Relaxed structures: R-3m SrCN2(11-20) on R-3c Al2O3(01-12)

2 cells of SrCN2(11-20) on 3 of Al2O3(01-12), with [2-201] along [20-2-1]; the film is strained by +4.1% and +1.5% in the plane and −3.6% along its normal. The learned potential PET-MAD placed the film on the substrate, for up to three pairs of terminations. DFT then relaxed up to 6 Å on each side of the interface, with the rest of the substrate held and the rest of the film rigid, and the same atoms of each slab alone.

The interface (60 Al, 20 C, 40 N, 90 O and 20 Sr atoms), relaxed in r2SCAN+rVV10:
230
Lattice="4.7491 5.1145 0 -9.4981 5.1145 0 0 0 48" pbc="T T F"
O -1.608 1.017 6.547
O -5.515 3.575 6.549
O -0.766 3.575 6.549
O -6.357 6.132 6.547
O -1.608 6.132 6.547
O -5.515 8.689 6.549
Al -0.135 0.123 6.956
Al -2.239 2.68 6.956
Al -4.884 5.237 6.956
Al -0.135 5.237 6.956
Al -6.988 7.795 6.956
Al -2.239 7.795 6.956
O 0.93 1.597 7.462
O -3.304 4.154 7.462
O 1.445 4.154 7.462
O -3.819 6.712 7.462
O 0.93 6.712 7.462
O -3.304 9.268 7.462
Al -4.731 3.032 8.238
Al 0.019 3.032 8.238
Al -7.141 5.589 8.237
Al -2.392 5.589 8.237
Al 2.357 5.589 8.237
Al -4.731 8.146 8.238
O -1.639 2.291 8.686
O -5.484 4.849 8.687
O -0.735 4.849 8.687
O 4.014 4.849 8.687
O -6.388 7.406 8.686
O -1.639 7.406 8.686
O -4.013 3.118 9.964
O 0.736 3.118 9.964
O -7.86 5.676 9.963
O -3.111 5.676 9.963
O 1.638 5.676 9.963
O -4.013 8.232 9.964
Al -2.373 2.348 10.349
Al -4.75 4.905 10.35
Al -0.001 4.905 10.35
Al -7.122 7.462 10.349
Al -2.373 7.463 10.349
Al -4.75 10.02 10.35
O -0.92 1.233 11.057
O -6.203 3.791 11.057
O -1.454 3.791 11.057
O 3.295 3.791 11.057
O -5.669 6.348 11.057
O -0.92 6.348 11.057
Al -4.749 2.676 11.765
Al 0 2.676 11.765
Al -7.124 5.233 11.765
Al -2.375 5.233 11.765
Al 2.375 5.233 11.765
Al -4.749 7.79 11.765
O -3.102 1.909 12.12
O 1.647 1.909 12.12
O -4.022 4.466 12.12
O 0.727 4.466 12.12
O -3.102 7.023 12.12
O -4.022 9.58 12.12
O -0.727 2.763 13.465
O -6.396 5.32 13.465
O -1.647 5.32 13.465
O 3.102 5.32 13.465
O -5.476 7.878 13.465
O -0.727 7.878 13.465
Al -2.374 1.996 13.821
Al -4.749 4.553 13.821
Al 0 4.553 13.821
Al -7.124 7.11 13.821
Al -2.374 7.11 13.821
Al -4.749 9.668 13.821
O -3.295 3.438 14.529
O 1.454 3.438 14.529
O -8.578 5.995 14.529
O -3.829 5.995 14.529
O 0.92 5.995 14.529
O -3.295 8.553 14.529
Al 0 2.323 15.237
Al -7.124 4.881 15.237
Al -2.374 4.881 15.237
Al 2.374 4.881 15.237
Al -4.749 7.438 15.237
Al 0 7.438 15.237
O -1.647 1.556 15.592
O -5.476 4.113 15.592
O -0.727 4.113 15.592
O -6.396 6.671 15.592
O -1.647 6.671 15.592
O -5.476 9.228 15.592
O -4.022 2.411 16.937
O 0.727 2.411 16.937
O -7.851 4.968 16.937
O -3.102 4.968 16.937
O 1.647 4.968 16.937
O -4.022 7.525 16.937
Al -2.375 1.643 17.292
Al -4.749 4.201 17.292
Al 0 4.201 17.292
Al -7.124 6.758 17.292
Al -2.374 6.758 17.292
Al -4.749 9.315 17.292
O -0.918 0.526 18.001
O -1.455 3.083 17.996
O -5.67 5.647 17.979
O -0.922 5.641 17.989
O -6.204 8.202 17.994
O -1.454 8.198 17.989
Al -0.011 1.977 18.723
Al -7.123 4.526 18.681
Al -2.375 4.524 18.702
Al 2.37 4.53 18.719
Al -4.746 7.084 18.688
Al 0.012 7.069 18.704
O -4.017 3.752 19.071
O 0.721 3.766 19.09
O -7.866 6.309 19.082
O -3.106 6.32 19.079
O 1.656 6.308 19.093
O -4.015 8.876 19.09
O -6.371 4.605 20.341
O -5.505 7.15 20.35
O -0.715 2.029 20.414
O -1.658 4.6 20.379
O 3.104 4.595 20.408
O -0.714 7.135 20.38
Al -4.729 3.798 20.778
Al -0.014 3.863 20.817
Al -7.164 6.424 20.782
Al -2.343 6.37 20.787
Al 2.406 6.369 20.828
Al -4.753 8.986 20.793
O -3.302 2.695 21.531
O 1.457 2.734 21.524
O -3.825 5.265 21.526
O -3.29 7.813 21.549
O -8.527 5.254 21.601
O 0.947 5.284 21.599
Al -6.986 4.199 22.008
Al -4.844 6.724 21.998
Al -2.36 4.152 22.18
Al 2.414 4.182 22.236
Al -0.043 6.763 22.217
Al -0.05 1.738 22.256
O -5.552 3.323 22.49
O -0.777 3.399 22.508
O -1.629 5.893 22.511
O -5.451 8.409 22.493
O -6.29 5.847 22.558
O 3.225 5.85 22.578
N 0.86 1.651 24.065
N -3.229 3.954 24.103
C 1.423 2.714 24.19
C -3.656 2.817 24.239
N 1.982 3.818 24.206
N 0.601 6.805 24.278
Sr -5.057 9.794 24.426
Sr -1.497 5.51 24.777
Sr -5.571 5.022 25.627
N -3.139 8.906 26
C -3.285 7.686 26.117
N -3.431 6.467 26.207
Sr 1.477 5.18 26.261
N -1.084 1.286 26.383
C -0.895 2.501 26.383
N -0.708 3.715 26.428
N -4.57 3.759 27.803
N -6.758 6.366 27.805
C -4.66 2.535 27.916
C -6.715 7.595 27.892
N 2.831 3.714 27.981
Sr -9.107 5.121 28.009
N 0.002 6.423 28.024
Sr -2.233 4.967 28.091
N -1.058 1.266 29.904
C -0.93 2.493 29.901
N -0.806 3.719 29.902
Sr -5.681 5.05 29.903
Sr 1.443 5.05 29.903
N -3.432 6.381 29.904
C -3.305 7.607 29.901
N -3.181 8.834 29.902
C -4.492 2.493 31.807
N -4.368 3.719 31.807
N 2.756 3.719 31.807
Sr -9.243 5.05 31.808
Sr -2.119 5.05 31.808
N -6.994 6.381 31.809
N 0.13 6.381 31.809
C -6.867 7.607 31.807
N -1.058 1.266 33.715
C -0.93 2.493 33.713
N -0.806 3.719 33.713
Sr -5.681 5.05 33.714
Sr 1.443 5.05 33.714
N -3.432 6.381 33.715
C -3.305 7.607 33.713
N -3.181 8.834 33.713
C -4.492 2.493 35.618
N -4.368 3.719 35.619
N 2.756 3.719 35.619
Sr -9.243 5.05 35.62
Sr -2.119 5.05 35.62
N -6.994 6.381 35.621
N 0.13 6.381 35.621
C -6.867 7.607 35.618
Sr -5.683 5.044 37.503
Sr 1.441 5.044 37.503
N -0.973 1.256 37.571
C -0.933 2.488 37.572
N -0.893 3.72 37.562
N -3.347 6.37 37.571
C -3.308 7.602 37.572
N -3.267 8.835 37.562
C -4.499 2.485 39.462
N -4.451 3.713 39.465
N 2.673 3.713 39.465
N -6.918 6.372 39.473
N 0.206 6.372 39.473
C -6.873 7.6 39.462
Sr -9.245 5.04 39.596
Sr -2.121 5.04 39.596
Sr -5.682 5.041 41.225
Sr 1.442 5.041 41.225
N -1.228 1.283 41.283
C -0.93 2.477 41.295
N -0.634 3.671 41.271
N -3.602 6.398 41.283
C -3.305 7.591 41.295
N -3.008 8.785 41.271

The strained slab of R-3m SrCN2(11-20) alone (20 C, 40 N and 20 Sr atoms), relaxed in r2SCAN+rVV10:
80
Lattice="4.7491 5.1145 0 -9.4981 5.1145 0 0 0 30.24" pbc="T T F"
C -4.528 2.524 6.636
N -4.223 3.716 6.645
N 2.901 3.716 6.646
N -7.208 6.446 6.644
N -0.084 6.446 6.644
C -6.903 7.638 6.636
Sr -9.279 5.083 6.668
Sr -2.155 5.083 6.668
Sr -5.717 5.081 8.319
Sr 1.407 5.081 8.319
N -1.009 1.295 8.424
C -0.969 2.525 8.427
N -0.929 3.755 8.423
N -3.383 6.409 8.424
C -3.343 7.639 8.427
N -3.304 8.869 8.423
C -4.53 2.525 10.333
N -4.487 3.758 10.335
N 2.637 3.758 10.335
N -6.947 6.405 10.334
N 0.176 6.406 10.334
C -6.904 7.639 10.333
Sr -9.279 5.082 10.383
Sr -2.155 5.082 10.383
N -1.093 1.299 12.263
C -0.966 2.525 12.26
N -0.842 3.752 12.261
Sr -5.717 5.082 12.262
Sr 1.407 5.082 12.262
N -3.468 6.414 12.263
C -3.341 7.64 12.26
N -3.216 8.867 12.261
C -4.528 2.525 14.166
N -4.404 3.752 14.166
N 2.72 3.752 14.166
Sr -9.278 5.082 14.167
Sr -2.155 5.082 14.167
N -7.029 6.414 14.168
N 0.094 6.414 14.168
C -6.902 7.64 14.166
N -1.093 1.299 16.074
C -0.966 2.525 16.072
N -0.842 3.752 16.072
Sr -5.717 5.082 16.073
Sr 1.407 5.082 16.073
N -3.468 6.414 16.074
C -3.341 7.64 16.072
N -3.216 8.867 16.072
C -4.528 2.525 17.977
N -4.404 3.752 17.978
N 2.72 3.752 17.978
Sr -9.278 5.082 17.979
Sr -2.155 5.082 17.979
N -7.029 6.414 17.98
N 0.094 6.414 17.98
C -6.902 7.64 17.977
N -1.008 1.288 19.93
C -0.969 2.52 19.931
N -0.928 3.753 19.92
Sr -5.718 5.077 19.862
Sr 1.406 5.077 19.862
N -3.383 6.403 19.93
C -3.343 7.635 19.931
N -3.303 8.867 19.92
C -4.534 2.518 21.82
N -4.487 3.746 21.824
N 2.637 3.746 21.824
N -6.953 6.404 21.832
N 0.17 6.404 21.832
C -6.909 7.632 21.82
Sr -9.28 5.072 21.955
Sr -2.157 5.072 21.955
N -1.263 1.316 23.641
N -0.669 3.703 23.63
Sr -5.718 5.074 23.584
Sr 1.406 5.074 23.584
N -3.638 6.431 23.641
N -3.044 8.818 23.63
C -0.966 2.509 23.654
C -3.34 7.624 23.654
